Relaxed point defects in BaSm5Al3Si9ON20 (P1)

Each is one defect in a periodic cell, named by the atoms that it adds and removes. Nearby atoms may have rearranged, and its site needn't be the most stable one. Unless it was free, the lattice is the bulk crystal's, which may come from another functional.

One interstitial Cu atom (Al6Ba2CuN40O2Si18Sm10, charge +1), loosely relaxed in r2SCAN:
79
Lattice="0.0232 4.7631 -8.2443 6.0986 -9.5139 -0.0011 -6.1661 -4.7451 -8.2446" pbc="T T T"
N -1.31 -7 -15.239
N -4.627 -2.975 -14.775
Si -0.129 -6.435 -14.202
N -0.56 -4.767 -13.805
Sm -3.16 -4.716 -13.781
N -4.862 -0.119 -13.64
Al -4.583 -1.905 -13.312
Si -1.542 -1.825 -13.227
Si 0 -9.047 -12.676
N -0.094 -7.254 -12.597
N -2.987 -2.321 -12.483
N -3.033 -7.017 -12.379
Si -0.068 -4.264 -12.207
N -0.067 -2.482 -12.219
N 1.497 -4.795 -11.838
Al 1.577 -6.63 -11.663
N -4.63 -4.726 -11.737
Si -1.593 -6.75 -11.558
N -1.274 -5.036 -11.195
N 0.455 -9.525 -11.032
Sm -3.026 -0.055 -11.009
Si -0.042 -11.178 -10.623
Si -0.004 -1.681 -10.596
Sm -3.083 -3.587 -10.284
Sm 3.037 -3.597 -10.316
N -1.56 -7.775 -10.167
N -1.479 1.825 -10.054
Cu 0.161 -5.585 -9.995
N -1.557 -1.772 -9.97
N 1.231 -7.177 -9.884
Si 0.004 -8.373 -9.797
Si 0.08 1.185 -9.737
N -4.89 -2.117 -9.521
N 1.275 -2.106 -9.53
N 2.901 -9.595 -8.369
Al -1.65 -10.573 -8.344
N -0.047 -9.319 -8.288
Sm -3.112 -7.115 -8.275
Sm 2.991 -7.101 -8.251
O 3.13 -4.759 -8.263
Al -1.61 -1.014 -8.321
N 2.96 -0.127 -8.258
Si 1.465 -10.499 -8.218
Ba 6.065 -4.8 -8.24
O -3.018 -4.738 -8.242
Si 1.505 -1.013 -8.193
N 0.01 0.185 -8.249
Ba -0.126 -4.478 -7.564
N -1.398 -2.115 -6.873
Si -0.083 -8.341 -6.777
Si -0.018 1.176 -6.749
N 1.426 -11.172 -6.626
N -1.322 -7.168 -6.599
N 4.801 -7.199 -6.593
N 1.417 -1.769 -6.64
N 1.473 -7.755 -6.52
Sm 3.102 -3.584 -6.217
Sm -3.165 -3.548 -6.21
Si -0.118 -1.647 -5.88
Sm 3.044 -9.477 -5.543
N -0.452 0.015 -5.499
N 1.351 -4.874 -5.246
Al 1.547 -6.696 -5.047
Si 4.571 -6.615 -4.964
N -1.47 -4.873 -4.865
N 4.61 -4.906 -4.781
Si 0.051 -4.267 -4.354
N 3.131 -7.168 -4.251
N -0.055 -2.474 -4.28
N -2.946 -2.365 -4.077
N 6.06 -7.237 -3.98
Si -0.038 0.488 -3.864
Al 1.568 -1.793 -3.276
Si -1.531 -1.95 -3.224
N 4.815 -9.773 -2.935
Sm 3.018 -4.83 -2.784
N 0.399 -4.776 -2.729
N 4.553 -6.505 -1.78
N 1.309 -2.452 -1.584

One interstitial Cu atom (Al6Ba2CuN40O2Si18Sm10, charge +3), relaxed in r2SCAN:
79
Lattice="0.0232 4.7631 -8.2443 6.0986 -9.5139 -0.0011 -6.1661 -4.7451 -8.2446" pbc="T T T"
N -1.346 -6.951 -15.196
N -4.577 -3.024 -14.732
Si -0.108 -6.455 -14.18
Sm -3.153 -4.806 -13.774
N -0.448 -4.756 -13.81
N -4.934 -0.083 -13.722
Al -4.626 -1.857 -13.337
Si -1.612 -1.877 -13.108
Si -0.035 -9.016 -12.698
N -0.113 -7.222 -12.566
N -3.069 -2.158 -12.392
N -3.048 -7.088 -12.329
Si -0.088 -4.295 -12.16
N -0.098 -2.491 -12.187
N -4.644 -4.735 -11.796
N 1.477 -4.754 -11.743
Al 1.54 -6.582 -11.554
Si -1.595 -6.697 -11.523
N -1.385 -4.986 -11.283
N 0.401 -9.501 -11.058
Sm -3.16 0.045 -10.825
Si -0.047 -11.147 -10.649
Si -0.028 -1.616 -10.607
Sm -3.191 -3.551 -10.332
N -1.516 -7.665 -10.093
N -1.507 1.856 -10.062
N 1.345 -7.261 -9.874
N -1.56 -1.771 -9.94
Si 0.041 -8.319 -9.798
Si 0.047 1.218 -9.746
N 1.304 -2.029 -9.604
N -4.872 -2.031 -9.544
Ba -0.132 -4.351 -8.785
Al -1.637 -10.566 -8.347
N -0.04 -9.313 -8.288
Sm -3.166 -7.095 -8.287
O -3.02 -4.742 -8.326
O 3.111 -4.714 -8.289
Al -1.601 -1 -8.292
N 2.988 -0.09 -8.321
N 0.023 0.204 -8.28
Si 1.466 -10.497 -8.186
N 2.903 -9.563 -8.24
Sm 3.02 -7.03 -8.249
Ba 6.07 -4.773 -8.182
Si 1.528 -0.965 -8.228
N -1.35 -2.18 -6.929
Si -0.137 -8.385 -6.805
Si 0.012 1.188 -6.772
N 1.463 -1.723 -6.672
N 1.429 -11.234 -6.634
N 1.238 -7.391 -6.616
N 4.902 -7.115 -6.649
N -1.398 -7.217 -6.529
Cu 0.007 -5.841 -6.398
Sm -3.112 -3.605 -6.286
Sm 3.081 -3.569 -6.249
Si -0.094 -1.668 -5.946
N -0.473 0.005 -5.557
Sm 3.094 -9.646 -5.459
N 1.334 -4.952 -5.28
N -1.306 -4.949 -5.148
Si 4.609 -6.607 -5.014
Al 1.607 -6.791 -4.9
N 4.563 -4.905 -4.768
Si 0.067 -4.212 -4.397
N 3.206 -7.309 -4.343
N -0.055 -2.47 -4.326
N -2.978 -2.354 -4.101
N 6.063 -7.231 -3.998
Si -0.048 0.492 -3.924
Al 1.555 -1.791 -3.282
Si -1.553 -1.948 -3.248
N 4.798 -9.775 -3.012
N 0.316 -4.726 -2.787
Sm 3.087 -4.734 -2.695
Sm 3.104 -8.346 -2.09
N 4.561 -6.493 -1.784
N 1.289 -2.444 -1.594

One interstitial Cu atom (Al6Ba2CuN40O2Si18Sm10, charge -1), loosely relaxed in r2SCAN:
79
Lattice="0.0232 4.7631 -8.2443 6.0986 -9.5139 -0.0011 -6.1661 -4.7451 -8.2446" pbc="T T T"
Ba -6.077 -0.028 -16.416
N -1.423 -6.887 -15.174
N -4.612 -2.99 -14.765
Si -0.149 -6.429 -14.194
Sm -3.086 -4.767 -13.763
N -0.494 -4.753 -13.801
N -4.831 -0.093 -13.617
Al -4.573 -1.894 -13.319
Si -1.542 -1.814 -13.202
Si -0.016 -9.031 -12.695
N -0.109 -7.234 -12.585
N -2.997 -2.313 -12.493
N -3.044 -7.153 -12.304
Si -0.11 -4.286 -12.17
N -0.091 -2.485 -12.173
N -4.622 -4.757 -11.814
N 1.445 -4.747 -11.714
Al 1.559 -6.565 -11.596
Si -1.597 -6.712 -11.539
N -1.441 -4.999 -11.35
N 0.355 -9.53 -11.055
Sm -3.107 0.095 -10.949
Si -0.066 -11.166 -10.636
Si -0.028 -1.612 -10.59
Sm -3.188 -3.51 -10.384
Sm 3.122 -3.621 -10.269
N -1.457 -7.613 -10.078
N -1.507 1.852 -10.099
N 1.453 -7.385 -9.988
N -1.588 -1.72 -9.978
Si 0.073 -8.327 -9.805
Si 0.047 1.237 -9.729
N -4.896 -2.059 -9.54
N 1.255 -2.094 -9.544
Ba -0.49 -4.372 -8.778
Al -1.657 -10.529 -8.355
O 3.678 -4.718 -8.353
N 2.955 -0.076 -8.372
N 2.906 -9.59 -8.275
N -0.023 -9.285 -8.282
Sm -3.113 -7.132 -8.273
O -3.142 -4.732 -8.297
Al -1.612 -0.991 -8.318
N 0.004 0.21 -8.263
Si 1.463 -10.489 -8.199
Sm 2.956 -6.984 -8.24
Si 1.517 -0.971 -8.227
N -1.322 -2.183 -6.962
Cu 1.034 -5.607 -6.865
Si -0.066 -8.324 -6.757
Si -0.006 1.165 -6.759
N 1.393 -11.246 -6.652
N 1.486 -1.678 -6.653
N -1.339 -7.187 -6.566
N 4.838 -7.201 -6.608
N 1.488 -7.782 -6.395
Sm 3.001 -3.649 -6.341
Sm -3.063 -3.576 -6.217
Si -0.075 -1.691 -5.944
Sm 3.049 -9.506 -5.53
N -0.463 -0.02 -5.546
Si 4.605 -6.631 -4.992
N 1.499 -4.981 -4.953
N 4.615 -4.92 -4.854
Al 1.594 -6.831 -4.838
N -1.451 -4.874 -4.815
Si 0.076 -4.279 -4.342
N -0.03 -2.491 -4.325
N 3.236 -7.271 -4.225
N -2.957 -2.259 -4.144
N -0.008 2.267 -3.991
Si -0.03 0.472 -3.922
Si -1.532 -1.928 -3.266
Al 1.565 -1.812 -3.277
N -1.256 -0.253 -2.986
Sm 3.034 -4.767 -2.841
N 0.379 -4.722 -2.685
N 4.549 -6.504 -1.77
N 1.261 -2.381 -1.555

One interstitial Cu atom (Al6Ba2CuN40O2Si18Sm10, charge -3), loosely relaxed in r2SCAN:
79
Lattice="0.0232 4.7631 -8.2443 6.0986 -9.5139 -0.0011 -6.1661 -4.7451 -8.2446" pbc="T T T"
N -1.375 -6.912 -15.219
N -4.616 -2.954 -14.709
Si -0.122 -6.407 -14.222
N -0.479 -4.744 -13.793
Sm -3.102 -4.644 -13.643
N -4.804 -0.07 -13.499
Al -4.59 -1.867 -13.259
Si -1.58 -1.782 -13.134
Si -0.021 -8.998 -12.652
N -0.129 -7.208 -12.588
N -3.076 -7.055 -12.371
N -3.024 -2.309 -12.415
N -0.077 -2.465 -12.195
Si -0.109 -4.262 -12.144
N -4.645 -4.715 -11.729
N 1.451 -4.749 -11.733
Si -1.618 -6.659 -11.582
Al 1.517 -6.562 -11.567
N -1.453 -4.973 -11.377
Sm -3.149 0.068 -11.057
N 0.307 -9.502 -10.998
Si -0.136 -11.135 -10.602
Si -0.011 -1.621 -10.612
Sm 3.019 -3.541 -10.32
N -1.557 -7.6 -10.169
Sm -3.051 -3.562 -10.128
N -1.457 1.834 -10.096
N -1.573 -1.52 -10.05
N 1.31 -7.291 -9.908
Si -0.041 -8.322 -9.758
Si 0.095 1.187 -9.777
N 1.069 -11.726 -9.59
N 1.229 -2.077 -9.515
Al -1.683 -10.458 -8.329
N 2.791 -9.569 -8.339
N -0.367 -9.099 -8.273
Sm 3.046 -7.258 -8.27
O 3.07 -4.756 -8.285
Ba 6.059 -4.771 -8.281
Al -1.681 -0.885 -8.346
N 2.883 -0.08 -8.339
Sm -3.104 -7.116 -8.238
Ba 0.445 -5.337 -8.175
O -3.749 -4.964 -8.241
Cu -1.111 -3.183 -8.238
Si -4.105 -1.631 -8.24
Si 1.461 -0.967 -8.192
N -0.005 0.251 -8.249
Si -0.14 -8.33 -6.777
N -1.489 -1.809 -6.745
Si -0.002 1.222 -6.726
N 1.418 -11.293 -6.598
N 4.834 -7.135 -6.606
N 1.408 -1.665 -6.618
N 1.42 -7.705 -6.539
N -1.368 -7.133 -6.482
Sm -3.071 -3.629 -6.395
Sm 3.034 -3.508 -6.241
Si -0.112 -1.554 -5.847
Sm 2.988 -9.585 -5.576
N -0.446 0.108 -5.45
N 1.298 -4.873 -5.34
Al 1.519 -6.685 -5.049
Si 4.552 -6.576 -4.979
N 4.6 -4.861 -4.844
N -1.518 -4.844 -4.742
Si 0.033 -4.241 -4.416
N 3.115 -7.142 -4.279
N -0.071 -2.44 -4.293
N -2.991 -2.262 -4.065
N 6.01 -7.192 -3.963
Si -0.041 0.54 -3.826
Al 1.549 -1.769 -3.271
Si -1.556 -1.907 -3.237
N 4.813 -9.735 -2.9
N 0.476 -4.746 -2.784
Sm 3.013 -4.702 -2.765
N 4.46 -6.451 -1.76
N 1.337 -2.49 -1.618

One interstitial Cu atom (Al6Ba2CuN40O2Si18Sm10, charge -2, atomic moments summing to 0.6 μB), loosely relaxed in r2SCAN:
79
Lattice="0.0232 4.7631 -8.2443 6.0986 -9.5139 -0.0011 -6.1661 -4.7451 -8.2446" pbc="T T T"
N -1.401 -6.899 -15.209
N -4.645 -2.982 -14.701
Si -0.139 -6.413 -14.212
N -0.482 -4.747 -13.776
Sm -3.109 -4.66 -13.605
N -4.805 -0.064 -13.532
Al -4.605 -1.87 -13.265
Si -1.596 -1.78 -13.137
Si -0.021 -9.001 -12.666
N -0.137 -7.21 -12.579
N -3.038 -2.293 -12.409
N -3.082 -7.064 -12.335
N -0.089 -2.451 -12.19
Si -0.111 -4.255 -12.131
N -4.665 -4.7 -11.726
N 1.451 -4.738 -11.732
Si -1.618 -6.662 -11.559
Al 1.515 -6.557 -11.571
N -1.433 -4.974 -11.328
Sm -3.162 0.08 -11.09
N 0.311 -9.517 -11.01
Si -0.135 -11.154 -10.603
Si -0.032 -1.579 -10.634
Sm 2.992 -3.57 -10.285
N -1.547 -7.604 -10.147
Sm -3.034 -3.514 -10.114
N -1.598 -1.483 -10.065
N -1.491 1.817 -10.116
N 1.305 -7.292 -9.906
Si -0.034 -8.344 -9.761
Si 0.071 1.208 -9.76
N 1.076 -11.72 -9.574
N 1.122 -2.102 -9.445
Cu -0.553 -2.989 -8.513
N 2.874 -0.086 -8.431
Al -1.688 -10.47 -8.344
N -0.371 -9.109 -8.268
Sm 3.047 -7.231 -8.282
Ba -6.105 -4.783 -8.262
O 2.954 -4.79 -8.27
Al -1.714 -0.936 -8.328
Si 1.981 -11.116 -8.217
N 2.809 -9.548 -8.247
Sm -3.128 -7.201 -8.242
O -3.471 -4.966 -8.247
Si 1.45 -0.928 -8.175
N -0.032 0.255 -8.243
Ba 0.216 -5.489 -8.127
N -1.284 -2.04 -6.89
Si -0.155 -8.344 -6.768
Si -0.039 1.204 -6.717
N 1.405 -11.304 -6.582
N 4.805 -7.147 -6.599
N 1.483 -1.583 -6.577
N 1.395 -7.683 -6.543
N -1.411 -7.167 -6.477
Sm -3.041 -3.578 -6.418
Sm 3.016 -3.522 -6.258
Si -0.063 -1.582 -5.852
Sm 2.917 -9.513 -5.542
N -0.523 0.056 -5.466
N 1.283 -4.851 -5.342
Al 1.5 -6.659 -5.057
Si 4.535 -6.579 -4.976
N 4.597 -4.864 -4.852
N -1.513 -4.838 -4.763
Si 0.032 -4.226 -4.406
N 3.087 -7.127 -4.267
N -0.065 -2.432 -4.281
N -2.992 -2.245 -4.099
N 5.991 -7.201 -3.974
Si -0.07 0.53 -3.838
Si -1.568 -1.902 -3.245
Al 1.544 -1.754 -3.239
N 4.794 -9.732 -2.886
N 0.5 -4.721 -2.768
Sm 3.044 -4.698 -2.795
N 4.459 -6.479 -1.769
N 1.261 -2.405 -1.56

One interstitial Cu atom (Al6Ba2CuN40O2Si18Sm10, atomic moments summing to 0.6 μB), loosely relaxed in r2SCAN:
79
Lattice="0.0232 4.7631 -8.2443 6.0986 -9.5139 -0.0011 -6.1661 -4.7451 -8.2446" pbc="T T T"
N -1.327 -6.99 -15.228
N -4.637 -2.961 -14.773
Si -0.137 -6.434 -14.203
N -0.562 -4.763 -13.814
Sm -3.148 -4.714 -13.773
N -4.865 -0.125 -13.628
Al -4.589 -1.912 -13.298
Si -1.552 -1.834 -13.201
Si -0.023 -9.066 -12.681
N -0.105 -7.274 -12.612
N -2.997 -2.353 -12.476
N -3.029 -7.033 -12.355
Si -0.067 -4.285 -12.202
N -0.066 -2.493 -12.206
N 1.516 -4.832 -11.941
Al 1.572 -6.662 -11.722
N -4.63 -4.731 -11.723
Si -1.578 -6.744 -11.538
N -1.256 -5.064 -11.206
N 0.407 -9.566 -11.045
Sm -3.061 -0.009 -10.982
Si -0.071 -11.203 -10.617
Si 0.006 -1.67 -10.589
Sm 2.959 -3.656 -10.292
Sm -3.05 -3.599 -10.279
N -1.549 -7.769 -10.152
N -1.489 1.833 -10.051
N 1.296 -7.288 -9.99
Cu 0.498 -5.41 -9.976
N -1.544 -1.768 -9.956
Si 0.011 -8.385 -9.82
Si 0.071 1.196 -9.735
N 1.33 -2.014 -9.554
N -4.901 -2.132 -9.526
N 2.884 -9.593 -8.373
Al -1.656 -10.574 -8.339
N -0.05 -9.32 -8.296
Sm -3.105 -7.118 -8.276
Sm 2.931 -7.051 -8.281
Ba 6.058 -4.769 -8.269
Al -1.619 -0.991 -8.322
Si 1.453 -10.506 -8.228
O 3.355 -4.751 -8.207
O -3.016 -4.742 -8.228
Si 1.514 -0.979 -8.186
N 2.974 -0.102 -8.221
N 0.005 0.199 -8.245
Ba -0.209 -4.443 -7.583
Si -0.093 -8.336 -6.783
N -1.443 -2.053 -6.85
N 1.397 -1.772 -6.652
Si -0.026 1.185 -6.744
N 1.415 -11.187 -6.638
N -1.336 -7.168 -6.578
N 4.77 -7.224 -6.59
N 1.461 -7.743 -6.533
Sm -3.176 -3.55 -6.204
Sm 3.1 -3.58 -6.205
Si -0.128 -1.633 -5.88
Sm 3.051 -9.485 -5.584
N -0.433 0.022 -5.488
N 1.333 -4.882 -5.25
Al 1.534 -6.703 -5.047
Si 4.547 -6.636 -4.965
N -1.496 -4.885 -4.817
N 4.591 -4.926 -4.794
Si 0.037 -4.269 -4.353
N -0.057 -2.474 -4.286
N 3.111 -7.175 -4.238
N -2.928 -2.373 -4.099
N 6.045 -7.251 -3.978
Si -0.041 0.481 -3.853
Al 1.571 -1.799 -3.269
Si -1.532 -1.947 -3.226
N 4.811 -9.775 -2.929
Sm 3.011 -4.857 -2.771
N 0.389 -4.758 -2.731
N 4.529 -6.531 -1.762
N 1.304 -2.445 -1.574

One interstitial Cu atom (Al6Ba2CuN40O2Si18Sm10, charge +2, atomic moments summing to 0.8 μB), loosely relaxed in r2SCAN:
79
Lattice="0.0232 4.7631 -8.2443 6.0986 -9.5139 -0.0011 -6.1661 -4.7451 -8.2446" pbc="T T T"
N -1.306 -6.996 -15.237
N -4.633 -2.966 -14.775
Si -0.119 -6.436 -14.205
N -0.532 -4.765 -13.804
Sm -3.164 -4.705 -13.796
N -4.871 -0.116 -13.642
Al -4.589 -1.902 -13.309
Si -1.546 -1.821 -13.229
Si -0.011 -9.048 -12.682
N -0.098 -7.255 -12.6
N -2.99 -2.32 -12.483
N -3.041 -7.03 -12.372
Si -0.09 -4.249 -12.207
N -0.069 -2.478 -12.222
Al 1.586 -6.655 -11.673
N 1.445 -4.812 -11.743
N -4.633 -4.729 -11.739
Si -1.597 -6.749 -11.579
N -1.298 -5.031 -11.216
N 0.434 -9.522 -11.036
Sm -3.018 -0.07 -11.002
Si -0.046 -11.178 -10.624
Si -0.003 -1.68 -10.597
Sm -3.097 -3.585 -10.269
Sm 3.051 -3.597 -10.284
N -1.525 -7.714 -10.147
N -1.475 1.828 -10.059
Cu 0.129 -5.642 -10.044
N -1.555 -1.779 -9.969
N 1.252 -7.19 -9.892
Si 0.019 -8.378 -9.792
Si 0.082 1.183 -9.738
N -4.884 -2.101 -9.529
N 1.279 -2.099 -9.533
N 2.912 -9.598 -8.35
Al -1.645 -10.566 -8.338
N -0.04 -9.316 -8.287
Sm -3.115 -7.111 -8.265
Al -1.599 -1.024 -8.318
N 2.964 -0.121 -8.263
N 0.009 0.185 -8.251
Si 1.471 -10.498 -8.217
Sm 3.007 -7.103 -8.249
O 3.101 -4.767 -8.246
Ba 6.083 -4.796 -8.235
O -3.023 -4.748 -8.243
Si 1.507 -1.007 -8.194
Ba -0.099 -4.468 -7.624
N -1.382 -2.129 -6.875
Si -0.073 -8.334 -6.78
Si -0.02 1.175 -6.752
N 1.434 -11.176 -6.627
N -1.322 -7.175 -6.595
N 4.792 -7.21 -6.582
N 1.422 -1.767 -6.642
N 1.482 -7.751 -6.517
Sm -3.157 -3.557 -6.218
Sm 3.108 -3.577 -6.214
Si -0.111 -1.646 -5.879
Sm 3.056 -9.484 -5.554
N -0.447 0.015 -5.502
N 1.34 -4.866 -5.258
Al 1.542 -6.686 -5.048
Si 4.563 -6.622 -4.956
N -1.471 -4.87 -4.869
N 4.599 -4.912 -4.783
Si 0.047 -4.262 -4.355
N -0.056 -2.472 -4.279
N 3.117 -7.169 -4.235
N -2.939 -2.352 -4.092
N 6.055 -7.238 -3.978
Si -0.042 0.489 -3.865
Al 1.56 -1.795 -3.275
Si -1.527 -1.945 -3.227
N 4.805 -9.767 -2.944
Sm 3.013 -4.828 -2.766
N 0.392 -4.777 -2.733
N 4.551 -6.501 -1.774
N 1.318 -2.464 -1.587

One interstitial Cu atom (Al6Ba2CuN40O2Si18Sm10, charge +3), relaxed in HSE06:
79
Lattice="0.0232 4.7631 -8.2443 6.0986 -9.5139 -0.0011 -6.1661 -4.7451 -8.2446" pbc="T T T"
N -1.349 -6.954 -15.192
N -4.572 -3.026 -14.733
Si -0.11 -6.449 -14.18
Sm -3.175 -4.814 -13.765
N -0.461 -4.75 -13.81
N -4.93 -0.078 -13.722
Al -4.624 -1.857 -13.336
Si -1.616 -1.88 -13.097
Si -0.036 -9.017 -12.698
N -0.117 -7.221 -12.567
N -3.07 -2.166 -12.387
N -3.046 -7.093 -12.332
Si -0.09 -4.298 -12.16
N -0.1 -2.492 -12.187
N -4.641 -4.734 -11.803
N 1.479 -4.751 -11.742
Al 1.542 -6.583 -11.554
Si -1.594 -6.697 -11.526
N -1.385 -4.986 -11.275
N 0.408 -9.5 -11.059
Sm -3.168 0.041 -10.798
Si -0.047 -11.143 -10.649
Si -0.024 -1.616 -10.604
Sm -3.197 -3.546 -10.337
N -1.517 -7.669 -10.094
N -1.508 1.841 -10.07
N 1.353 -7.266 -9.871
N -1.562 -1.769 -9.945
Si 0.043 -8.32 -9.8
Si 0.052 1.212 -9.753
N 1.301 -2.04 -9.596
N -4.869 -2.025 -9.547
Ba -0.121 -4.344 -8.797
Al -1.641 -10.567 -8.345
N -0.038 -9.309 -8.286
Sm -3.179 -7.098 -8.286
Sm 3.023 -7.025 -8.255
O -3.054 -4.738 -8.327
O 3.103 -4.712 -8.291
Al -1.604 -0.999 -8.292
N 2.985 -0.083 -8.328
N 0.027 0.203 -8.282
Si 1.465 -10.491 -8.185
N 2.9 -9.555 -8.25
Ba 6.079 -4.781 -8.161
Si 1.526 -0.962 -8.229
N -1.356 -2.18 -6.923
Si -0.142 -8.382 -6.804
Si 0.013 1.189 -6.773
N 4.908 -7.109 -6.654
N 1.468 -1.715 -6.667
N 1.433 -11.225 -6.629
N 1.221 -7.363 -6.63
N -1.391 -7.196 -6.534
Cu -0.004 -5.852 -6.374
Sm -3.115 -3.603 -6.289
Sm 3.09 -3.567 -6.245
Si -0.093 -1.665 -5.947
N -0.479 0.007 -5.56
Sm 3.104 -9.672 -5.428
N 1.323 -4.954 -5.313
N -1.296 -4.955 -5.161
Si 4.613 -6.612 -5.014
Al 1.614 -6.796 -4.899
N 4.56 -4.908 -4.765
Si 0.073 -4.215 -4.398
N 3.211 -7.327 -4.35
N -0.056 -2.474 -4.328
N -2.976 -2.352 -4.11
N 6.061 -7.232 -3.996
Si -0.049 0.489 -3.927
Si -1.55 -1.955 -3.252
Al 1.559 -1.793 -3.279
N 4.79 -9.778 -3.021
N 0.34 -4.731 -2.793
Sm 3.109 -4.72 -2.677
Sm 3.113 -8.34 -2.095
N 4.557 -6.483 -1.79
N 1.295 -2.449 -1.589

One interstitial Cu atom (Al6Ba2CuN40O2Si18Sm10, charge +2, atomic moments summing to 0.8 μB), loosely relaxed in HSE06:
79
Lattice="0.0232 4.7631 -8.2443 6.0986 -9.5139 -0.0011 -6.1661 -4.7451 -8.2446" pbc="T T T"
Ba -0.055 -9.532 -16.395
N -1.344 -6.974 -15.208
N -4.6 -3.013 -14.755
Si -0.12 -6.446 -14.186
Sm -3.171 -4.768 -13.756
N -0.51 -4.764 -13.802
N -4.886 -0.086 -13.68
Al -4.613 -1.88 -13.331
Si -1.605 -1.878 -13.114
Si -0.013 -9.014 -12.684
N -0.111 -7.221 -12.569
N -3.059 -2.275 -12.421
N -3.042 -7.089 -12.328
Si -0.1 -4.29 -12.168
N -0.089 -2.488 -12.191
N -4.642 -4.739 -11.805
N 1.473 -4.729 -11.749
Al 1.539 -6.558 -11.551
Si -1.591 -6.699 -11.524
N -1.368 -4.993 -11.249
N 0.429 -9.497 -11.043
Sm -3.111 0.015 -10.902
Si -0.045 -11.143 -10.643
Si -0.007 -1.614 -10.611
Sm -3.189 -3.555 -10.332
N -1.528 -7.689 -10.104
N -1.508 1.814 -10.098
N -1.556 -1.759 -9.974
N 1.304 -7.204 -9.856
Si 0.04 -8.314 -9.792
Si 0.061 1.21 -9.759
N 1.289 -2.067 -9.57
N -4.883 -2.056 -9.542
Ba -0.091 -4.38 -8.831
Al -1.643 -10.562 -8.343
N 2.903 -9.571 -8.305
N -0.039 -9.31 -8.285
Sm -3.164 -7.098 -8.282
Sm 2.991 -7.063 -8.266
O -3.072 -4.739 -8.308
O 3.085 -4.729 -8.288
Al -1.605 -1.007 -8.313
N 2.977 -0.086 -8.332
N 0.019 0.204 -8.281
Si 1.464 -10.49 -8.2
Si 1.521 -0.965 -8.222
N -1.334 -2.193 -6.951
Si -0.123 -8.383 -6.783
Si -0.009 1.183 -6.77
N 1.469 -1.697 -6.653
N 1.429 -11.201 -6.63
N 1.325 -7.521 -6.569
N 4.873 -7.127 -6.64
N -1.38 -7.199 -6.549
Cu 0.032 -5.831 -6.445
Sm -3.081 -3.585 -6.264
Sm 3.066 -3.565 -6.244
Si -0.098 -1.668 -5.944
N -0.498 0.003 -5.55
Sm 3.055 -9.59 -5.46
N 1.325 -4.933 -5.297
Si 4.61 -6.606 -5
N -1.406 -4.927 -4.967
Al 1.613 -6.776 -4.909
N 4.59 -4.898 -4.781
Si 0.058 -4.234 -4.383
N 3.21 -7.277 -4.3
N -0.064 -2.475 -4.325
N -2.987 -2.296 -4.116
N 6.063 -7.232 -3.993
Si -0.051 0.485 -3.919
Si -1.552 -1.946 -3.259
Al 1.554 -1.796 -3.281
N 4.809 -9.773 -2.983
N 0.416 -4.735 -2.771
Sm 3.097 -4.725 -2.718
Sm 3.12 -8.336 -2.093
N 4.556 -6.472 -1.791
N 1.283 -2.423 -1.577

One interstitial Cu atom (Al6Ba2CuN40O2Si18Sm10, charge +1), loosely relaxed in HSE06:
79
Lattice="0.0232 4.7631 -8.2443 6.0986 -9.5139 -0.0011 -6.1661 -4.7451 -8.2446" pbc="T T T"
N -1.312 -7.006 -15.237
N -4.624 -2.981 -14.771
Si -0.129 -6.431 -14.204
N -0.564 -4.764 -13.808
Sm -3.168 -4.709 -13.779
N -4.864 -0.114 -13.643
Al -4.579 -1.903 -13.31
Si -1.54 -1.827 -13.221
Si -0.002 -9.048 -12.673
N -0.099 -7.254 -12.6
N -2.984 -2.33 -12.479
N -3.031 -7.017 -12.382
Si -0.072 -4.267 -12.208
N -0.068 -2.483 -12.22
N 1.5 -4.789 -11.842
Al 1.579 -6.628 -11.662
N -4.626 -4.722 -11.746
Si -1.589 -6.749 -11.561
N -1.286 -5.032 -11.204
N 0.462 -9.525 -11.033
Sm -3.017 -0.063 -11.002
Si -0.042 -11.175 -10.623
Si -0.001 -1.681 -10.595
Sm -3.079 -3.58 -10.281
Sm 3.046 -3.593 -10.316
N -1.561 -7.778 -10.171
N -1.48 1.814 -10.062
Cu 0.153 -5.588 -9.994
N -1.56 -1.766 -9.976
N 1.24 -7.181 -9.881
Si 0.008 -8.371 -9.802
Si 0.085 1.184 -9.739
N -4.89 -2.118 -9.523
N 1.277 -2.111 -9.529
N 2.899 -9.591 -8.375
Al -1.652 -10.571 -8.342
N -0.044 -9.315 -8.29
Sm -3.12 -7.127 -8.269
Sm 2.99 -7.108 -8.252
O 3.12 -4.762 -8.257
Al -1.612 -1.016 -8.32
N 2.958 -0.122 -8.265
N 0.012 0.185 -8.25
Si 1.461 -10.493 -8.223
Ba 6.072 -4.804 -8.248
O -3.046 -4.74 -8.242
Si 1.504 -1.008 -8.195
Ba -0.128 -4.494 -7.58
N -1.397 -2.127 -6.873
Si -0.08 -8.338 -6.777
Si -0.019 1.176 -6.749
N 1.427 -11.164 -6.628
N -1.318 -7.163 -6.598
N 4.803 -7.196 -6.593
N 1.418 -1.763 -6.638
N 1.481 -7.761 -6.517
Sm 3.103 -3.578 -6.204
Sm -3.174 -3.541 -6.204
Si -0.12 -1.642 -5.882
Sm 3.033 -9.471 -5.531
N -0.46 0.018 -5.5
N 1.352 -4.867 -5.251
Al 1.55 -6.694 -5.045
Si 4.572 -6.62 -4.96
N -1.468 -4.872 -4.859
N 4.606 -4.909 -4.776
Si 0.055 -4.268 -4.348
N -0.059 -2.474 -4.281
N 3.133 -7.175 -4.246
N -2.944 -2.367 -4.082
N 6.058 -7.239 -3.979
Si -0.042 0.485 -3.864
Al 1.569 -1.793 -3.274
Si -1.528 -1.95 -3.226
N 4.808 -9.77 -2.935
Sm 3.031 -4.831 -2.777
N 0.411 -4.778 -2.727
N 4.549 -6.499 -1.784
N 1.317 -2.454 -1.579
